Relaxed structures: R-3m RbTmS2(0001) on Cmcm Ta3N5(001)

6 cells of RbTmS2(0001) on 4 of Ta3N5(001), with [11-20] along [100]; the film is strained by −1.0% and −2.7% in the plane and +1.1% along its normal. The learned potential PET-MAD placed the film on the substrate, for up to three pairs of terminations. DFT then relaxed up to 6 Å on each side of the interface, with the rest of the substrate held and the rest of the film rigid, and the same atoms of each slab alone.

The interface (100 N, 18 Rb, 36 S, 60 Ta and 18 Tm atoms), relaxed in r2SCAN+rVV10:
232
Lattice="3.874 0 0 0 20.4808 0 0 0 64" pbc="T T F"
N 1.934 2.02 7.012
N 3.871 7.14 7.012
N 1.934 12.26 7.012
N 3.871 17.38 7.012
Ta 3.871 1.461 7.278
Ta 1.934 6.581 7.278
Ta 3.871 11.702 7.278
Ta 1.934 16.822 7.278
N 1.935 4.817 7.735
N 3.872 9.937 7.735
N 1.935 15.057 7.735
N 3.872 20.177 7.735
Ta 1.936 3.241 8.838
Ta 3.873 8.361 8.838
Ta 1.936 13.481 8.838
Ta 3.873 18.601 8.838
N 3.873 2.507 8.947
N 1.936 7.627 8.947
N 3.873 12.748 8.947
N 1.936 17.868 8.947
N 1.939 4.658 10.346
N 0.002 9.778 10.346
N 1.939 14.898 10.346
N 0.002 20.018 10.346
N 1.937 1.987 10.749
N 3.873 7.107 10.749
N 1.937 12.227 10.749
N 3.873 17.347 10.749
Ta 0.002 1.381 10.947
Ta 1.94 6.501 10.947
Ta 0.002 11.621 10.947
Ta 1.94 16.741 10.947
Ta 1.937 3.752 12.159
Ta 0 8.872 12.159
Ta 1.937 13.992 12.159
Ta 0 19.112 12.159
N 0 3.158 12.299
N 1.937 8.278 12.299
N 0 13.398 12.299
N 1.937 18.518 12.299
N 0 0.482 12.767
N 1.937 5.602 12.767
N 0 10.722 12.767
N 1.937 15.842 12.767
Ta 0 2.016 14.111
N 1.937 2.694 14.111
Ta 1.937 7.136 14.111
N 0 7.814 14.111
Ta 0 12.257 14.111
N 1.937 12.934 14.111
Ta 1.937 17.377 14.111
N 0 18.054 14.111
N 0 0.482 15.455
N 1.937 5.602 15.455
N 0 10.722 15.455
N 1.937 15.842 15.455
N 0 3.158 15.922
N 1.937 8.278 15.922
N 0 13.398 15.922
N 1.937 18.518 15.922
Ta 1.937 3.752 16.062
Ta 0 8.872 16.062
Ta 1.937 13.992 16.062
Ta 0 19.112 16.062
Ta 0 1.369 17.295
Ta 1.937 6.489 17.295
Ta 0 11.609 17.295
Ta 1.937 16.729 17.295
N 1.937 1.963 17.435
N 0 7.083 17.435
N 1.937 12.203 17.435
N 0 17.323 17.435
N 1.937 4.639 17.903
N 0 9.759 17.903
N 1.937 14.879 17.903
N 0 19.999 17.903
N 0 2.426 19.247
Ta 1.937 3.104 19.247
N 1.937 7.547 19.247
Ta 0 8.224 19.247
N 0 12.667 19.247
Ta 1.937 13.344 19.247
N 1.937 17.787 19.247
Ta 0 18.464 19.247
N 1.937 4.639 20.591
N 0 9.759 20.591
N 1.937 14.879 20.591
N 0 19.999 20.591
N 1.937 1.963 21.058
N 0 7.083 21.058
N 1.937 12.203 21.058
N 0 17.323 21.058
Ta 0 1.369 21.198
Ta 1.937 6.489 21.198
Ta 0 11.609 21.198
Ta 1.937 16.729 21.198
Ta 1.937 3.752 22.431
Ta 0 8.872 22.431
Ta 1.937 13.992 22.431
Ta 0 19.112 22.431
N 0 3.158 22.572
N 1.937 8.278 22.572
N 0 13.398 22.572
N 1.937 18.518 22.572
N 0 0.482 23.039
N 1.937 5.602 23.039
N 0 10.722 23.039
N 1.937 15.842 23.039
Ta 0 2.016 24.383
N 1.937 2.694 24.383
Ta 1.937 7.136 24.383
N 0 7.814 24.383
Ta 0 12.257 24.383
N 1.937 12.934 24.383
Ta 1.937 17.377 24.383
N 0 18.054 24.383
N 0 0.482 25.727
N 1.937 5.602 25.727
N 0 10.722 25.727
N 1.937 15.842 25.727
N 0 3.158 26.194
N 1.937 8.278 26.194
N 0 13.398 26.194
N 1.937 18.518 26.194
Ta 1.937 3.752 26.334
Ta 0 8.872 26.334
Ta 1.937 13.992 26.334
Ta 0 19.112 26.334
Ta 0 1.401 27.54
Ta 1.937 6.522 27.54
Ta 0.001 11.636 27.53
Ta 1.937 16.759 27.53
N 1.937 12.216 27.729
N 0 17.34 27.742
N 1.937 1.982 27.759
N 0 7.099 27.751
N 1.938 14.899 28.14
N 1.938 4.659 28.163
N 0 9.778 28.154
N 0 20.022 28.152
N 0.001 12.745 29.526
N 0.001 2.512 29.594
N 1.937 7.635 29.57
Ta 1.938 13.506 29.608
N 1.936 17.871 29.552
Ta 3.873 18.641 29.632
Ta 1.938 3.298 29.659
Ta 0 8.416 29.655
N 0.001 9.926 30.846
N 1.935 15.017 30.782
N 0 20.147 30.823
N 1.937 4.8 30.865
Ta 1.937 6.612 31.245
Ta 0.002 11.738 31.202
Ta 1.935 16.798 31.197
Ta 0.001 1.454 31.255
N 1.938 1.996 31.525
N 3.873 7.135 31.483
N 1.939 12.237 31.467
N 3.873 17.334 31.479
Rb 2.016 3.937 34.217
Rb 2.007 10.605 34.321
Rb 2.026 17.865 34.382
S 0.08 2.832 36.403
S 2.015 6.263 36.379
S 2.017 13.045 36.406
S 0.083 16.529 36.419
S 0.077 9.638 36.467
S 2.018 19.941 36.491
Tm 2.019 15.318 37.844
Tm 2.017 1.707 37.903
Tm 0.079 5.128 37.859
Tm 2.015 8.487 37.911
Tm 0.08 11.949 37.899
Tm 0.081 18.782 37.954
S 0.081 0.581 39.41
S 2.016 3.982 39.368
S 0.079 7.358 39.394
S 2.017 10.774 39.394
S 0.082 14.216 39.369
S 2.018 17.592 39.399
Rb 0.08 2.807 41.747
Rb 2.017 6.22 41.747
Rb 0.08 9.634 41.747
Rb 2.017 13.047 41.747
Rb 0.08 16.461 41.747
Rb 2.017 19.874 41.747
S 2.017 1.675 44.105
S 0.08 5.088 44.105
S 2.017 8.501 44.105
S 0.08 11.915 44.105
S 2.017 15.328 44.105
S 0.08 18.742 44.105
Tm 0.081 0.532 45.593
Tm 2.018 3.945 45.593
Tm 0.081 7.359 45.593
Tm 2.018 10.772 45.593
Tm 0.081 14.186 45.593
Tm 2.018 17.599 45.593
S 0.08 2.801 47.081
S 2.017 6.215 47.081
S 0.08 9.628 47.081
S 2.017 13.041 47.081
S 0.08 16.455 47.081
S 2.017 19.868 47.081
Rb 2.017 1.669 49.437
Rb 0.08 5.082 49.437
Rb 2.017 8.496 49.437
Rb 0.08 11.909 49.437
Rb 2.017 15.323 49.437
Rb 0.08 18.736 49.437
S 0.079 0.508 51.769
S 2.016 3.942 51.771
S 0.079 7.335 51.769
S 2.016 10.769 51.771
S 0.079 14.162 51.769
S 2.016 17.596 51.771
Tm 0.078 2.767 53.298
Tm 2.015 6.212 53.321
Tm 0.078 9.594 53.298
Tm 2.015 13.039 53.321
Tm 0.078 16.421 53.298
Tm 2.015 19.866 53.321
S 2.018 1.634 54.826
S 0.079 5.055 54.838
S 2.018 8.461 54.826
S 0.079 11.882 54.838
S 2.018 15.288 54.826
S 0.079 18.709 54.838
Rb 2.018 3.881 56.92
Rb 2.018 10.708 56.92
Rb 2.018 17.535 56.92

The strained slab of R-3m RbTmS2(0001) alone (18 Rb, 36 S and 18 Tm atoms), relaxed in r2SCAN+rVV10:
72
Lattice="3.874 0 0 0 20.4808 0 0 0 35.84" pbc="T T F"
Rb 2.022 4.021 6.71
Rb 2.022 10.848 6.71
Rb 2.022 17.675 6.71
S 0.085 2.849 8.747
S 2.022 6.275 8.75
S 0.085 9.675 8.747
S 2.022 13.101 8.75
S 0.085 16.503 8.746
S 2.022 19.929 8.75
Tm 2.022 1.687 10.221
Tm 0.085 5.141 10.24
Tm 2.022 8.514 10.221
Tm 0.085 11.968 10.24
Tm 2.022 15.341 10.22
Tm 0.085 18.795 10.24
S 0.085 0.572 11.715
S 2.022 3.966 11.709
S 0.085 7.399 11.715
S 2.022 10.793 11.709
S 0.085 14.226 11.715
S 2.022 17.62 11.709
Rb 0.085 2.819 14.077
Rb 2.022 6.232 14.077
Rb 0.085 9.646 14.077
Rb 2.022 13.059 14.077
Rb 0.085 16.473 14.077
Rb 2.022 19.886 14.077
S 2.022 1.686 16.436
S 0.085 5.1 16.436
S 2.022 8.513 16.436
S 0.085 11.927 16.436
S 2.022 15.34 16.436
S 0.085 18.754 16.436
Tm 0.085 0.544 17.924
Tm 2.022 3.957 17.924
Tm 0.085 7.371 17.924
Tm 2.022 10.784 17.924
Tm 0.085 14.198 17.924
Tm 2.022 17.611 17.924
S 0.085 2.813 19.412
S 2.022 6.226 19.412
S 0.085 9.64 19.412
S 2.022 13.053 19.412
S 0.085 16.467 19.412
S 2.022 19.88 19.412
Rb 2.022 1.681 21.768
Rb 0.085 5.094 21.768
Rb 2.022 8.508 21.768
Rb 0.085 11.921 21.768
Rb 2.022 15.335 21.768
Rb 0.085 18.748 21.768
S 0.083 0.52 24.1
S 2.021 3.954 24.102
S 0.083 7.347 24.1
S 2.021 10.781 24.102
S 0.083 14.174 24.1
S 2.021 17.608 24.102
Tm 0.082 2.779 25.629
Tm 0.082 9.606 25.629
Tm 0.082 16.433 25.629
Tm 2.02 6.224 25.652
Tm 2.02 13.051 25.652
Tm 2.02 19.878 25.652
S 2.023 1.646 27.157
S 0.084 5.067 27.169
S 2.023 8.473 27.157
S 0.084 11.894 27.169
S 2.023 15.3 27.157
S 0.084 18.721 27.169
Rb 2.022 3.893 29.251
Rb 2.022 10.72 29.251
Rb 2.022 17.547 29.251
